Relaxed structures from a DFT study of H2 adsorbed on Rh(211) precovered with 15.0 H per nm²

They can include metastable forms and reference structures, such as a clean host or a free molecule. Learned potentials proposed many of the starting structures, and made any amorphous part.

A slab (H18Rh72), relaxed in rev-vdW-DF2 with the first 36 atoms held:
90
Lattice="10.4379 0 0 -2.0876 10.227 0 0 0 25" pbc="T T F"
Rh 9.394 0.852 6
Rh 7.307 2.557 6
Rh 5.219 4.261 6
Rh 3.131 5.966 6
Rh 1.044 7.67 6
Rh -1.044 9.375 6
Rh 3.479 0 6.778
Rh 1.392 1.704 6.778
Rh -0.696 3.409 6.778
Rh 7.654 5.114 6.778
Rh 5.567 6.818 6.778
Rh 3.479 8.523 6.778
Rh 5.915 0.852 7.556
Rh 3.827 2.557 7.556
Rh 1.74 4.261 7.556
Rh -0.348 5.966 7.556
Rh 8.002 7.67 7.556
Rh 5.915 9.375 7.556
Rh 0 0 8.334
Rh 8.35 1.704 8.334
Rh 6.263 3.409 8.334
Rh 4.175 5.114 8.334
Rh 2.088 6.818 8.334
Rh 0 8.523 8.334
Rh 2.436 0.852 9.112
Rh 0.348 2.557 9.112
Rh 8.698 4.261 9.112
Rh 6.611 5.966 9.112
Rh 4.523 7.67 9.112
Rh 2.436 9.375 9.112
Rh 6.959 0 9.89
Rh 4.871 1.704 9.89
Rh 2.783 3.409 9.89
Rh 0.696 5.114 9.89
Rh -1.392 6.818 9.89
Rh 6.959 8.523 9.89
Rh 9.387 0.843 10.639
Rh 7.296 2.549 10.642
Rh 5.21 4.256 10.638
Rh 3.121 5.954 10.647
Rh 1.037 7.663 10.644
Rh -1.05 9.369 10.643
Rh 1.38 1.684 11.416
Rh 9.724 3.389 11.421
Rh 7.639 5.097 11.42
Rh 5.552 6.804 11.425
Rh 3.468 8.505 11.421
Rh 1.383 10.209 11.425
Rh 5.917 0.847 12.203
Rh 3.829 2.553 12.194
Rh 1.737 4.255 12.195
Rh -0.344 5.967 12.189
Rh 8.004 7.664 12.189
Rh 5.921 9.377 12.198
Rh 10.408 0.002 13.021
Rh 8.377 1.691 13.029
Rh 6.241 3.386 13.028
Rh 4.157 5.087 13.033
Rh 2.072 6.799 13.038
Rh -0.028 8.503 13.031
Rh 2.411 0.839 13.783
Rh 0.336 2.531 13.755
Rh 8.705 4.254 13.776
Rh 6.607 5.951 13.785
Rh 4.52 7.657 13.779
Rh 2.429 9.365 13.781
H 7.538 2.939 14.172
H 5.476 4.564 14.2
H 3.382 6.278 14.201
H 1.29 7.982 14.197
H -0.822 9.701 14.2
Rh 4.865 1.702 14.495
Rh 2.783 3.403 14.496
Rh 0.703 5.107 14.494
Rh -1.383 6.814 14.495
Rh 6.984 8.511 14.49
Rh 4.898 10.223 14.553
H 8.262 1.124 14.692
H -0.456 3.693 14.949
H 3.719 0.294 14.952
H 1.622 1.991 14.954
H 7.904 5.41 14.958
H 5.818 7.112 14.952
H 3.732 8.857 14.973
H 6.193 1.212 15.542
H 4.149 2.953 15.509
H 2.076 4.662 15.503
H -0.009 6.364 15.5
H 8.352 8.073 15.506
H 6.145 9.6 15.603

A slab (H18Rh72), relaxed in rev-vdW-DF2 with the first 36 atoms held:
90
Lattice="10.4379 0 0 -2.0876 10.227 0 0 0 25" pbc="T T F"
Rh 9.394 0.852 6
Rh 7.307 2.557 6
Rh 5.219 4.261 6
Rh 3.131 5.966 6
Rh 1.044 7.67 6
Rh -1.044 9.375 6
Rh 3.479 0 6.778
Rh 1.392 1.704 6.778
Rh -0.696 3.409 6.778
Rh 7.654 5.114 6.778
Rh 5.567 6.818 6.778
Rh 3.479 8.523 6.778
Rh 5.915 0.852 7.556
Rh 3.827 2.557 7.556
Rh 1.74 4.261 7.556
Rh -0.348 5.966 7.556
Rh 8.002 7.67 7.556
Rh 5.915 9.375 7.556
Rh 0 0 8.334
Rh 8.35 1.704 8.334
Rh 6.263 3.409 8.334
Rh 4.175 5.114 8.334
Rh 2.088 6.818 8.334
Rh 0 8.523 8.334
Rh 2.436 0.852 9.112
Rh 0.348 2.557 9.112
Rh 8.698 4.261 9.112
Rh 6.611 5.966 9.112
Rh 4.523 7.67 9.112
Rh 2.436 9.375 9.112
Rh 6.959 0 9.89
Rh 4.871 1.704 9.89
Rh 2.783 3.409 9.89
Rh 0.696 5.114 9.89
Rh -1.392 6.818 9.89
Rh 6.959 8.523 9.89
Rh 9.386 0.84 10.644
Rh 7.299 2.546 10.642
Rh 5.21 4.258 10.639
Rh 3.125 5.96 10.645
Rh 1.039 7.663 10.643
Rh -1.049 9.366 10.641
Rh 1.373 1.69 11.416
Rh 9.727 3.392 11.423
Rh 7.635 5.09 11.428
Rh 5.555 6.805 11.424
Rh 3.47 8.506 11.417
Rh 1.38 10.211 11.41
Rh 5.918 0.849 12.197
Rh 3.824 2.561 12.181
Rh 1.734 4.263 12.189
Rh -0.347 5.964 12.189
Rh 8.005 7.669 12.185
Rh 5.9 9.38 12.225
Rh 8.336 1.685 13.021
Rh 6.24 3.38 13.031
Rh 4.155 5.093 13.032
Rh 2.07 6.803 13.045
Rh -0.011 8.508 13.04
Rh 8.334 10.202 13.036
Rh 2.453 0.837 13.755
Rh 0.338 2.538 13.788
Rh 8.695 4.248 13.79
Rh 6.603 5.95 13.787
Rh 4.509 7.665 13.784
Rh 2.423 9.397 13.753
H 9.652 1.153 14.197
H 7.553 2.87 14.19
H 5.469 4.567 14.197
H 3.376 6.276 14.205
H 1.299 7.991 14.2
H -0.78 9.686 14.198
Rh 4.802 1.683 14.459
Rh 2.779 3.397 14.49
Rh 0.698 5.106 14.49
Rh -1.383 6.811 14.492
Rh 6.986 8.487 14.482
Rh 6.978 0.042 14.589
H 1.653 1.994 14.957
H -0.448 3.699 14.968
H 7.901 5.407 14.964
H 5.803 7.117 14.961
H 3.745 8.862 14.954
H 4.127 2.913 15.52
H 2.069 4.654 15.498
H -0.005 6.37 15.494
H 8.354 8.078 15.503
H 6.276 9.734 15.49
H 6.216 1.233 15.655
H 7.023 0.762 16.069

A slab (H18Rh72), relaxed in rev-vdW-DF2 with the first 36 atoms held:
90
Lattice="10.4379 0 0 -2.0876 10.227 0 0 0 25" pbc="T T F"
Rh 9.394 0.852 6
Rh 7.307 2.557 6
Rh 5.219 4.261 6
Rh 3.131 5.966 6
Rh 1.044 7.67 6
Rh -1.044 9.375 6
Rh 3.479 0 6.778
Rh 1.392 1.704 6.778
Rh -0.696 3.409 6.778
Rh 7.654 5.114 6.778
Rh 5.567 6.818 6.778
Rh 3.479 8.523 6.778
Rh 5.915 0.852 7.556
Rh 3.827 2.557 7.556
Rh 1.74 4.261 7.556
Rh -0.348 5.966 7.556
Rh 8.002 7.67 7.556
Rh 5.915 9.375 7.556
Rh 0 0 8.334
Rh 8.35 1.704 8.334
Rh 6.263 3.409 8.334
Rh 4.175 5.114 8.334
Rh 2.088 6.818 8.334
Rh 0 8.523 8.334
Rh 2.436 0.852 9.112
Rh 0.348 2.557 9.112
Rh 8.698 4.261 9.112
Rh 6.611 5.966 9.112
Rh 4.523 7.67 9.112
Rh 2.436 9.375 9.112
Rh 6.959 0 9.89
Rh 4.871 1.704 9.89
Rh 2.783 3.409 9.89
Rh 0.696 5.114 9.89
Rh -1.392 6.818 9.89
Rh 6.959 8.523 9.89
Rh 9.385 0.841 10.646
Rh 7.301 2.546 10.633
Rh 5.21 4.256 10.635
Rh 3.127 5.959 10.643
Rh 1.035 7.657 10.649
Rh -1.057 9.358 10.654
Rh 1.385 1.688 11.424
Rh 9.732 3.388 11.416
Rh 7.641 5.098 11.414
Rh 5.552 6.808 11.418
Rh 3.465 8.512 11.426
Rh 1.377 10.209 11.42
Rh 5.919 0.86 12.196
Rh 3.832 2.563 12.196
Rh 1.739 4.26 12.189
Rh -0.351 5.965 12.194
Rh 7.992 7.669 12.218
Rh 5.919 9.363 12.211
Rh 8.317 1.701 13.014
Rh 6.278 3.426 12.989
Rh 4.189 5.082 13.024
Rh 2.075 6.787 13.037
Rh -0.019 8.506 13.042
Rh 8.327 10.212 13.026
Rh 8.666 4.228 13.745
Rh 6.592 5.93 13.738
Rh 2.437 0.858 13.78
Rh 0.324 2.549 13.782
Rh 4.524 7.645 13.775
Rh 2.432 9.376 13.779
H 9.616 1.193 14.191
H 3.425 6.241 14.201
H 1.305 7.984 14.196
H -0.783 9.701 14.192
Rh 6.947 0.023 14.473
Rh 4.908 1.764 14.544
Rh 2.778 3.43 14.484
Rh 0.69 5.104 14.493
Rh -1.372 6.777 14.483
Rh 6.979 8.54 14.63
H 5.987 3.089 14.692
H 1.634 2.009 14.947
H -0.475 3.693 14.946
H 7.875 5.382 14.928
H 3.721 8.812 14.937
H 3.769 0.358 14.96
H 5.862 7.163 14.951
H 8.438 8.126 15.445
H 6.302 9.895 15.444
H 2.055 4.669 15.508
H -0.014 6.358 15.512
H 6.229 1.202 15.555
H 4.084 2.934 15.554
H 6.884 8.426 16.185

A slab (H18Rh72), relaxed in rev-vdW-DF2 with the first 36 atoms held:
90
Lattice="10.4379 0 0 -2.0876 10.227 0 0 0 25" pbc="T T F"
Rh 9.394 0.852 6
Rh 7.307 2.557 6
Rh 5.219 4.261 6
Rh 3.131 5.966 6
Rh 1.044 7.67 6
Rh -1.044 9.375 6
Rh 3.479 0 6.778
Rh 1.392 1.704 6.778
Rh -0.696 3.409 6.778
Rh 7.654 5.114 6.778
Rh 5.567 6.818 6.778
Rh 3.479 8.523 6.778
Rh 5.915 0.852 7.556
Rh 3.827 2.557 7.556
Rh 1.74 4.261 7.556
Rh -0.348 5.966 7.556
Rh 8.002 7.67 7.556
Rh 5.915 9.375 7.556
Rh 0 0 8.334
Rh 8.35 1.704 8.334
Rh 6.263 3.409 8.334
Rh 4.175 5.114 8.334
Rh 2.088 6.818 8.334
Rh 0 8.523 8.334
Rh 2.436 0.852 9.112
Rh 0.348 2.557 9.112
Rh 8.698 4.261 9.112
Rh 6.611 5.966 9.112
Rh 4.523 7.67 9.112
Rh 2.436 9.375 9.112
Rh 6.959 0 9.89
Rh 4.871 1.704 9.89
Rh 2.783 3.409 9.89
Rh 0.696 5.114 9.89
Rh -1.392 6.818 9.89
Rh 6.959 8.523 9.89
Rh 9.385 0.844 10.636
Rh 7.301 2.549 10.643
Rh 5.208 4.247 10.649
Rh 3.123 5.95 10.644
Rh 1.038 7.656 10.642
Rh -1.051 9.361 10.639
Rh 1.375 1.685 11.413
Rh 9.723 3.397 11.418
Rh 7.637 5.103 11.424
Rh 5.555 6.802 11.423
Rh 3.469 8.503 11.422
Rh 1.377 10.202 11.421
Rh 5.912 0.857 12.187
Rh 3.821 2.554 12.196
Rh 1.734 4.259 12.197
Rh -0.354 5.965 12.206
Rh 8.003 7.677 12.205
Rh 5.916 9.381 12.198
Rh 0.01 0.018 12.999
Rh 8.362 1.667 13.016
Rh 6.25 3.381 13.037
Rh 4.156 5.094 13.041
Rh 2.066 6.793 13.03
Rh -0.021 8.542 13.034
Rh 0.325 2.519 13.746
Rh 2.407 0.842 13.752
Rh 8.692 4.231 13.776
Rh 6.6 5.963 13.772
Rh 4.514 7.672 13.779
Rh 2.426 9.383 13.776
H 7.585 2.835 14.196
H 5.48 4.568 14.198
H 3.384 6.279 14.2
H 1.377 7.977 14.175
Rh 6.951 0.031 14.488
Rh 4.859 1.712 14.494
Rh 2.771 3.407 14.497
Rh 0.692 5.097 14.496
Rh 6.964 8.573 14.543
Rh 9.04 6.822 14.553
H -0.503 8.258 14.711
H 8.041 9.904 14.697
H 3.703 0.294 14.945
H 1.616 1.985 14.94
H -0.463 3.684 14.942
H 3.725 8.834 14.946
H 7.924 5.415 14.961
H 5.837 7.171 14.959
H 6.232 1.274 15.505
H 4.137 2.957 15.508
H 2.054 4.646 15.517
H -0.069 6.276 15.559
H 8.157 7.877 15.633
H 6.155 9.736 15.568

A slab (H18Rh72), relaxed in rev-vdW-DF2 with the first 36 atoms held:
90
Lattice="10.4379 0 0 -2.0876 10.227 0 0 0 25" pbc="T T F"
Rh 9.394 0.852 6
Rh 7.307 2.557 6
Rh 5.219 4.261 6
Rh 3.131 5.966 6
Rh 1.044 7.67 6
Rh -1.044 9.375 6
Rh 3.479 0 6.778
Rh 1.392 1.704 6.778
Rh -0.696 3.409 6.778
Rh 7.654 5.114 6.778
Rh 5.567 6.818 6.778
Rh 3.479 8.523 6.778
Rh 5.915 0.852 7.556
Rh 3.827 2.557 7.556
Rh 1.74 4.261 7.556
Rh -0.348 5.966 7.556
Rh 8.002 7.67 7.556
Rh 5.915 9.375 7.556
Rh 0 0 8.334
Rh 8.35 1.704 8.334
Rh 6.263 3.409 8.334
Rh 4.175 5.114 8.334
Rh 2.088 6.818 8.334
Rh 0 8.523 8.334
Rh 2.436 0.852 9.112
Rh 0.348 2.557 9.112
Rh 8.698 4.261 9.112
Rh 6.611 5.966 9.112
Rh 4.523 7.67 9.112
Rh 2.436 9.375 9.112
Rh 6.959 0 9.89
Rh 4.871 1.704 9.89
Rh 2.783 3.409 9.89
Rh 0.696 5.114 9.89
Rh -1.392 6.818 9.89
Rh 6.959 8.523 9.89
Rh 9.38 0.84 10.643
Rh 7.3 2.549 10.647
Rh 3.12 5.953 10.645
Rh 1.037 7.662 10.646
Rh -1.05 9.363 10.639
Rh 5.208 4.248 10.654
Rh 1.375 1.687 11.413
Rh 9.724 3.393 11.417
Rh 7.64 5.099 11.427
Rh 5.555 6.799 11.415
Rh 3.469 8.505 11.42
Rh 1.379 10.207 11.418
Rh 5.91 0.85 12.194
Rh 3.824 2.55 12.196
Rh 1.742 4.263 12.193
Rh -0.35 5.961 12.191
Rh 8.004 7.676 12.202
Rh 5.917 9.375 12.203
Rh 0.015 0.019 12.999
Rh 8.361 1.67 13.025
Rh 6.242 3.377 13.041
Rh 4.147 5.127 13.03
Rh 2.091 6.79 13.022
Rh -0.035 8.518 13.021
Rh 2.405 0.827 13.746
Rh 0.337 2.53 13.748
Rh 4.5 7.645 13.746
Rh 8.698 4.235 13.783
Rh 6.595 5.966 13.776
Rh 2.41 9.349 13.776
H 7.585 2.841 14.202
H 5.454 4.592 14.195
H 1.28 7.983 14.195
Rh 6.949 0.008 14.488
Rh 4.856 1.694 14.495
Rh 2.792 3.421 14.486
Rh 0.713 5.121 14.486
Rh -1.374 6.816 14.487
Rh 6.991 8.569 14.544
H 8.069 9.896 14.698
H 3.704 0.281 14.937
H 1.627 1.995 14.927
H -0.449 3.691 14.939
H 7.899 5.412 14.937
H 5.842 7.168 14.947
H 3.712 8.807 14.932
H 2.149 4.754 15.438
H 6.215 1.236 15.514
H 4.153 2.953 15.501
H -0.004 6.372 15.498
H 8.294 7.98 15.558
H 6.162 9.732 15.559
H -0.289 9.487 16.99
H -0.069 9.985 17.509

A slab (H18Rh72), relaxed in rev-vdW-DF2 with the first 36 atoms held:
90
Lattice="10.4379 0 0 -2.0876 10.227 0 0 0 25" pbc="T T F"
Rh 9.394 0.852 6
Rh 7.307 2.557 6
Rh 5.219 4.261 6
Rh 3.131 5.966 6
Rh 1.044 7.67 6
Rh -1.044 9.375 6
Rh 3.479 0 6.778
Rh 1.392 1.704 6.778
Rh -0.696 3.409 6.778
Rh 7.654 5.114 6.778
Rh 5.567 6.818 6.778
Rh 3.479 8.523 6.778
Rh 5.915 0.852 7.556
Rh 3.827 2.557 7.556
Rh 1.74 4.261 7.556
Rh -0.348 5.966 7.556
Rh 8.002 7.67 7.556
Rh 5.915 9.375 7.556
Rh 0 0 8.334
Rh 8.35 1.704 8.334
Rh 6.263 3.409 8.334
Rh 4.175 5.114 8.334
Rh 2.088 6.818 8.334
Rh 0 8.523 8.334
Rh 2.436 0.852 9.112
Rh 0.348 2.557 9.112
Rh 8.698 4.261 9.112
Rh 6.611 5.966 9.112
Rh 4.523 7.67 9.112
Rh 2.436 9.375 9.112
Rh 6.959 0 9.89
Rh 4.871 1.704 9.89
Rh 2.783 3.409 9.89
Rh 0.696 5.114 9.89
Rh -1.392 6.818 9.89
Rh 6.959 8.523 9.89
Rh 9.386 0.845 10.636
Rh 7.3 2.549 10.646
Rh 5.212 4.252 10.646
Rh 1.038 7.662 10.646
Rh -1.049 9.366 10.644
Rh 3.121 5.952 10.65
Rh 1.375 1.679 11.423
Rh 9.726 3.394 11.417
Rh 7.642 5.095 11.417
Rh 5.551 6.801 11.41
Rh 3.463 8.507 11.417
Rh 1.38 10.208 11.424
Rh 5.909 0.851 12.191
Rh 3.825 2.556 12.195
Rh 1.737 4.257 12.197
Rh -0.348 5.962 12.195
Rh 8.004 7.666 12.187
Rh 5.918 9.382 12.182
Rh 10.404 0.004 13.016
Rh 8.362 1.675 13.018
Rh 6.244 3.383 13.04
Rh 4.165 5.099 13.05
Rh 2.075 6.796 13.045
Rh -0.025 8.498 13.036
Rh 2.412 0.84 13.784
Rh 0.318 2.524 13.75
Rh 8.684 4.232 13.782
Rh 6.597 5.989 13.754
Rh 4.555 7.669 13.759
Rh 2.43 9.36 13.789
H 7.575 2.842 14.2
H 5.477 4.582 14.202
H 3.405 6.281 14.203
H 1.29 7.979 14.206
H -0.815 9.698 14.194
Rh 6.982 0.004 14.481
Rh 4.869 1.698 14.494
Rh 2.773 3.404 14.496
Rh 0.687 5.104 14.495
Rh 9.028 6.813 14.491
Rh 6.946 8.512 14.47
H 1.618 1.991 14.949
H 7.887 5.428 14.95
H 3.752 8.821 14.948
H 3.724 0.292 14.958
H -0.466 3.695 14.951
H 6.309 9.835 15.449
H 6.246 1.251 15.494
H 4.14 2.943 15.504
H 2.054 4.654 15.506
H -0.044 6.345 15.505
H 8.298 8.045 15.509
H 5.766 6.714 17.174
H 5.221 6.82 17.681

A slab (H18Rh72), relaxed in rev-vdW-DF2 with the first 36 atoms held:
90
Lattice="10.4379 0 0 -2.0876 10.227 0 0 0 25" pbc="T T F"
Rh 9.394 0.852 6
Rh 7.307 2.557 6
Rh 5.219 4.261 6
Rh 3.131 5.966 6
Rh 1.044 7.67 6
Rh -1.044 9.375 6
Rh 3.479 0 6.778
Rh 1.392 1.704 6.778
Rh -0.696 3.409 6.778
Rh 7.654 5.114 6.778
Rh 5.567 6.818 6.778
Rh 3.479 8.523 6.778
Rh 5.915 0.852 7.556
Rh 3.827 2.557 7.556
Rh 1.74 4.261 7.556
Rh -0.348 5.966 7.556
Rh 8.002 7.67 7.556
Rh 5.915 9.375 7.556
Rh 0 0 8.334
Rh 8.35 1.704 8.334
Rh 6.263 3.409 8.334
Rh 4.175 5.114 8.334
Rh 2.088 6.818 8.334
Rh 0 8.523 8.334
Rh 2.436 0.852 9.112
Rh 0.348 2.557 9.112
Rh 8.698 4.261 9.112
Rh 6.611 5.966 9.112
Rh 4.523 7.67 9.112
Rh 2.436 9.375 9.112
Rh 6.959 0 9.89
Rh 4.871 1.704 9.89
Rh 2.783 3.409 9.89
Rh 0.696 5.114 9.89
Rh -1.392 6.818 9.89
Rh 6.959 8.523 9.89
Rh 9.388 0.844 10.642
Rh 7.299 2.549 10.638
Rh 5.214 4.251 10.643
Rh 3.125 5.957 10.64
Rh 1.035 7.663 10.643
Rh -1.05 9.365 10.638
Rh 1.376 1.69 11.423
Rh 9.731 3.391 11.423
Rh 7.637 5.101 11.414
Rh 5.547 6.794 11.429
Rh 3.46 8.498 11.429
Rh 1.384 10.207 11.413
Rh 5.915 0.85 12.192
Rh 3.829 2.552 12.185
Rh 1.737 4.258 12.185
Rh -0.353 5.967 12.184
Rh 8.001 7.669 12.192
Rh 5.914 9.373 12.191
Rh 8.334 1.69 13.028
Rh 6.252 3.387 13.036
Rh 4.155 5.086 13.035
Rh 2.066 6.793 13.035
Rh -0.019 8.507 13.036
Rh 8.34 10.209 13.03
Rh 2.423 0.869 13.754
Rh 0.353 2.562 13.806
Rh 8.718 4.252 13.754
Rh 6.608 5.95 13.789
Rh 4.518 7.663 13.789
Rh 2.421 9.368 13.788
H 9.584 1.09 14.139
H 7.588 2.859 14.201
H 5.476 4.567 14.202
H 3.387 6.279 14.198
H 1.292 7.982 14.203
H -0.802 9.709 14.2
Rh 6.956 0.005 14.495
Rh 4.854 1.71 14.492
Rh 2.754 3.38 14.472
Rh 0.675 5.079 14.472
Rh -1.383 6.802 14.494
Rh 6.964 8.521 14.495
H 3.713 0.326 14.96
H 7.927 5.407 14.961
H 5.821 7.117 14.965
H 3.722 8.831 14.965
H 6.233 1.258 15.498
H 4.104 2.931 15.515
H 2.004 4.587 15.521
H -0.039 6.306 15.518
H 8.331 8.058 15.502
H 6.245 9.778 15.5
H 0.11 1.841 15.999
H 0.008 2.605 16.021
